Relaxed crystal structures

Li3Y2AgSi4 (P-4m2), relaxed in r2SCAN:
{"group": "P-4m2", "cell": {"a": 4.022, "c": 11.083}, "sites": [["Ag", "1a", 0, 0, 0], ["Li", "1b", 0.5, 0.5, 0], ["Li", "1c", 0.5, 0.5, 0.5], ["Li", "1d", 0, 0, 0.5], ["Si", "2g", 0, 0.5, 0.1426], ["Si", "2g", 0, 0.5, 0.3505], ["Y", "2g", 0, 0.5, 0.7553]]}

Li4PaAgSi3 (Pmm2), relaxed in r2SCAN:
{"group": "Pmm2", "cell": {"a": 4.067, "b": 4.083, "c": 8.711}, "sites": [["Pa", "1d", 0.5, 0.5, 0], ["Si", "1a", 0, 0, 0.1305], ["Si", "1a", 0, 0, 0.8685], ["Ag", "1b", 0, 0.5, 0.308], ["Li", "1c", 0.5, 0, 0.3096], ["Li", "1b", 0, 0.5, 0.6872], ["Li", "1c", 0.5, 0, 0.6902], ["Si", "1d", 0.5, 0.5, 0.4977], ["Li", "1a", 0, 0, 0.4981]]}

Li3Th2AgSi4 (C222), relaxed in r2SCAN:
{"group": "C222", "cell": {"a": 10.833, "b": 5.857, "c": 5.864}, "sites": [["Ag", "2a", 0, 0, 0], ["Li", "2b", 0, 0.5, 0], ["Li", "2c", 0.5, 0, 0.5], ["Li", "2d", 0, 0, 0.5], ["Th", "4k", 0.25, 0.25, 0.2521], ["Si", "8l", 0.1417, 0.2549, 0.7477]]}
